Relaxed structures from a DFT study of CO adsorbed on Si/Ti-terminated C54-TiSi2(131) (axes a < b < c)

They can include metastable forms and reference structures, such as a clean host or a free molecule. Learned potentials proposed many of the starting structures, and made any amorphous part.

A slab (COSi48Ti24), relaxed in rev-vdW-DF2 with the first 36 atoms held:
74
Lattice="11.2998 0 0 -0.3276 9.7828 0 0 0 22.5" pbc="T T F"
Ti 2.534 0.134 6.02
Si -0.004 1.211 6
Si 8.731 2.317 6.04
Ti 6.192 3.394 6.02
Si 3.653 4.472 6
Si 1.088 5.578 6.04
Ti 9.849 6.655 6.02
Si 7.311 7.733 6
Si 4.746 8.839 6.04
Si 6.667 0.95 6.576
Si 4.103 2.057 6.615
Ti 1.564 3.134 6.596
Si 10.325 4.211 6.576
Si 7.76 5.317 6.615
Ti 5.221 6.395 6.596
Si 2.682 7.472 6.576
Si 0.117 8.578 6.615
Ti 8.879 9.656 6.596
Si 4.083 0.167 8.302
Si 1.518 1.274 8.342
Ti 10.279 2.351 8.322
Si 7.74 3.428 8.302
Si 5.175 4.535 8.342
Ti 2.636 5.612 8.322
Si 0.098 6.689 8.302
Si 8.832 7.796 8.342
Ti 6.294 8.873 8.322
Si 8.189 1.013 8.918
Ti 5.651 2.09 8.898
Si 3.112 3.168 8.878
Si 0.547 4.274 8.918
Ti 9.308 5.351 8.898
Si 6.769 6.428 8.878
Si 4.204 7.535 8.918
Ti 1.666 8.612 8.898
Si 10.427 9.69 8.878
Si 0.527 2.376 10.621
Si 4.177 5.65 10.62
Si 7.829 8.922 10.629
Si 5.601 0.256 10.685
Ti 3.051 1.32 10.669
Si 9.263 3.518 10.677
Ti 6.695 4.588 10.654
Si 1.611 6.776 10.69
Ti 10.36 7.847 10.68
Ti 9.729 1.045 11.23
Si 7.232 2.147 11.19
Ti 2.103 4.295 11.178
Si 10.86 5.405 11.179
Si 8.248 6.532 11.25
Ti 5.745 7.563 11.205
Si 3.24 8.661 11.185
Si 4.612 3.257 11.27
Si 0.621 9.772 11.308
Si 8.264 4.564 12.82
Ti 7.137 0.285 12.904
Si 4.674 1.272 12.895
Si 2.006 2.454 12.937
Ti 3.159 6.793 12.893
Si 0.686 7.77 12.933
Ti 10.81 3.602 12.982
Si 5.648 5.73 12.975
Si 9.276 8.986 12.952
Ti 6.197 3.26 13.446
Si 0.006 1.01 13.487
Si 8.701 2.17 13.521
Si 3.674 4.285 13.466
Si 1.277 5.275 13.497
Si 7.247 7.576 13.477
Si 4.752 8.63 13.532
Ti 2.213 9.769 13.46
Ti 9.816 6.496 13.559
C 10.687 4.746 14.592
O 10.295 5.673 15.353

A slab (COSi48Ti24), relaxed in rev-vdW-DF2 with the first 36 atoms held:
74
Lattice="11.2998 0 0 -0.3276 9.7828 0 0 0 22.5" pbc="T T F"
Ti 2.534 0.134 6.02
Si -0.004 1.211 6
Si 8.731 2.317 6.04
Ti 6.192 3.394 6.02
Si 3.653 4.472 6
Si 1.088 5.578 6.04
Ti 9.849 6.655 6.02
Si 7.311 7.733 6
Si 4.746 8.839 6.04
Si 6.667 0.95 6.576
Si 4.103 2.057 6.615
Ti 1.564 3.134 6.596
Si 10.325 4.211 6.576
Si 7.76 5.317 6.615
Ti 5.221 6.395 6.596
Si 2.682 7.472 6.576
Si 0.117 8.578 6.615
Ti 8.879 9.656 6.596
Si 4.083 0.167 8.302
Si 1.518 1.274 8.342
Ti 10.279 2.351 8.322
Si 7.74 3.428 8.302
Si 5.175 4.535 8.342
Ti 2.636 5.612 8.322
Si 0.098 6.689 8.302
Si 8.832 7.796 8.342
Ti 6.294 8.873 8.322
Si 8.189 1.013 8.918
Ti 5.651 2.09 8.898
Si 3.112 3.168 8.878
Si 0.547 4.274 8.918
Ti 9.308 5.351 8.898
Si 6.769 6.428 8.878
Si 4.204 7.535 8.918
Ti 1.666 8.612 8.898
Si 10.427 9.69 8.878
Si 0.517 2.387 10.62
Si 4.167 5.653 10.629
Si 7.831 8.909 10.627
Si 5.603 0.257 10.682
Ti 3.046 1.326 10.678
Si 9.266 3.518 10.681
Ti 6.701 4.595 10.692
Si 1.614 6.78 10.678
Ti 10.36 7.85 10.677
Ti 9.734 1.039 11.2
Si 7.241 2.149 11.183
Ti 2.084 4.3 11.205
Si 10.883 5.408 11.185
Ti 5.747 7.563 11.202
Si 3.243 8.667 11.182
Si 0.954 -0.001 11.283
Si 4.597 3.267 11.285
Si 8.268 6.522 11.29
Ti 7.133 0.278 12.891
Si 4.676 1.262 12.883
Ti 10.797 3.536 12.885
Si 8.353 4.536 12.945
Ti 3.144 6.802 12.884
Si 0.696 7.803 12.899
Si 1.981 2.458 12.961
Si 5.617 5.737 12.988
Si 9.288 8.987 12.96
Si 11.253 1.051 13.485
Si 8.752 2.115 13.524
Ti 6.212 3.276 13.476
Si 3.601 4.329 13.502
Si 1.108 5.365 13.515
Ti 9.875 6.523 13.46
Si 7.273 7.569 13.502
Si 4.769 8.611 13.53
Ti 2.225 9.777 13.458
C 6.76 4.27 15.225
O 7.055 4.785 16.219
